Relaxed surfaces of ScHf2Ti6N9 (P-31m)

Miller indices refer to the conventional cell with roughly a = 5.3 Å, c = 7.5 Å. A slab's termination, or an adsorbate's site, needn't be the most stable one. Unless it was free, the lattice is the bulk crystal's, which may come from another functional.

A (11-22) slab with OH added as an adsorbate (1 H, 8 Hf, 36 N, 1 O, 4 Sc and 24 Ti atoms), relaxed in RPBE with the first 36 atoms held:
74
Lattice="9.2522 0 0 0 9.3194 0 0 0 21.6763" pbc="T T F"
N 1.607 1.57 6.249
N 1.586 4.66 6.222
N 1.607 7.749 6.249
Sc 9.23 0 6.274
N 4.655 1.554 6.305
N 7.651 1.562 6.279
Hf 9.228 3.096 6.333
N 4.652 4.66 6.283
N 7.664 4.66 6.261
Hf 9.228 6.224 6.333
N 4.655 7.765 6.305
N 7.651 7.757 6.279
Ti 3.201 0 6.45
Ti 6.137 0 6.514
Ti 3.201 3.116 6.46
Ti 6.108 3.107 6.518
Ti 3.201 6.203 6.46
Ti 6.108 6.212 6.518
N 9.214 0 8.438
N 3.162 3.104 8.444
N 9.211 3.106 8.422
N 3.162 6.215 8.444
N 9.211 6.213 8.422
N 3.167 0 8.454
N 6.198 0 8.492
Hf 1.55 1.541 8.518
Ti 4.696 1.544 8.519
N 6.201 3.106 8.497
Sc 1.559 4.66 8.524
Ti 4.683 4.66 8.503
N 6.201 6.213 8.497
Hf 1.55 7.778 8.518
Ti 4.696 7.775 8.519
Ti 7.704 1.524 8.58
Ti 7.689 4.66 8.59
Ti 7.704 7.795 8.58
Ti 6.238 3.135 10.595
Ti 9.242 3.115 10.642
Ti 6.21 6.219 10.616
Ti 9.239 6.197 10.649
Ti 6.21 9.271 10.603
Ti 0.001 0.006 10.663
N 1.531 1.549 10.727
N 7.734 1.546 10.673
N 4.73 1.552 10.749
Hf 3.14 3.12 10.655
N 1.53 4.67 10.723
N 4.729 4.66 10.738
N 7.738 4.663 10.678
Hf 3.184 6.234 10.679
N 1.525 7.763 10.732
N 4.734 7.764 10.748
N 7.744 7.767 10.675
Sc 3.164 9.292 10.671
Ti 7.836 1.549 12.644
Ti 7.806 4.66 12.649
Ti 7.813 7.767 12.649
Ti 1.485 1.538 12.704
Ti 1.478 4.656 12.715
Ti 1.47 7.782 12.71
Hf 4.715 1.557 12.835
N 6.288 6.219 12.847
N 0.027 -0.001 12.879
N 3.08 0.01 12.935
N 0.031 3.106 12.86
N 3.081 3.089 12.914
N 6.286 3.095 12.885
Sc 4.716 4.658 12.903
N 0.026 6.212 12.856
N 3.058 6.221 12.899
N 6.27 9.315 12.865
Hf 4.688 7.75 13.206
O 4.754 7.699 15.205
H 4.075 7.752 15.887

A (11-22) slab (8 Hf, 36 N, 4 Sc and 24 Ti atoms), relaxed in RPBE with the first 36 atoms held:
72
Lattice="9.2522 0 0 0 9.3194 0 0 0 21.6763" pbc="T T F"
N 1.607 1.57 6.249
N 1.586 4.66 6.222
N 1.607 7.749 6.249
Sc 9.23 0 6.274
N 4.655 1.554 6.305
N 7.651 1.562 6.279
Hf 9.228 3.096 6.333
N 4.652 4.66 6.283
N 7.664 4.66 6.261
Hf 9.228 6.224 6.333
N 4.655 7.765 6.305
N 7.651 7.757 6.279
Ti 3.201 0 6.45
Ti 6.137 0 6.514
Ti 3.201 3.116 6.46
Ti 6.108 3.107 6.518
Ti 3.201 6.203 6.46
Ti 6.108 6.212 6.518
N 9.214 0 8.438
N 3.162 3.104 8.444
N 9.211 3.106 8.422
N 3.162 6.215 8.444
N 9.211 6.213 8.422
N 3.167 0 8.454
N 6.198 0 8.492
Hf 1.55 1.541 8.518
Ti 4.696 1.544 8.519
N 6.201 3.106 8.497
Sc 1.559 4.66 8.524
Ti 4.683 4.66 8.503
N 6.201 6.213 8.497
Hf 1.55 7.778 8.518
Ti 4.696 7.775 8.519
Ti 7.704 1.524 8.58
Ti 7.689 4.66 8.59
Ti 7.704 7.795 8.58
Sc 3.137 0 10.649
Ti 6.25 0 10.585
Ti 6.237 3.135 10.595
Ti 6.236 6.185 10.595
Ti 0.008 0.001 10.667
N 1.529 1.555 10.73
N 7.745 1.552 10.675
Hf 3.144 3.119 10.656
Ti 9.248 3.116 10.652
N 1.524 4.66 10.721
N 4.731 4.66 10.736
N 7.746 4.66 10.68
Hf 3.145 6.201 10.656
Ti 9.249 6.202 10.652
N 1.529 7.765 10.73
N 7.746 7.767 10.676
N 4.733 1.553 10.752
N 4.734 7.766 10.753
Ti 1.49 1.541 12.711
Ti 7.838 1.55 12.653
Ti 1.489 4.661 12.722
Ti 7.807 4.66 12.657
Ti 1.489 7.779 12.711
Ti 7.838 7.769 12.653
Hf 4.716 1.563 12.842
Hf 4.717 7.755 12.842
N 0.04 0 12.889
N 6.28 0 12.913
N 0.037 3.107 12.865
N 3.085 3.088 12.924
N 6.293 3.098 12.895
Sc 4.715 4.659 12.9
N 0.037 6.213 12.866
N 3.085 6.23 12.924
N 6.293 6.221 12.895
N 3.105 0 12.952
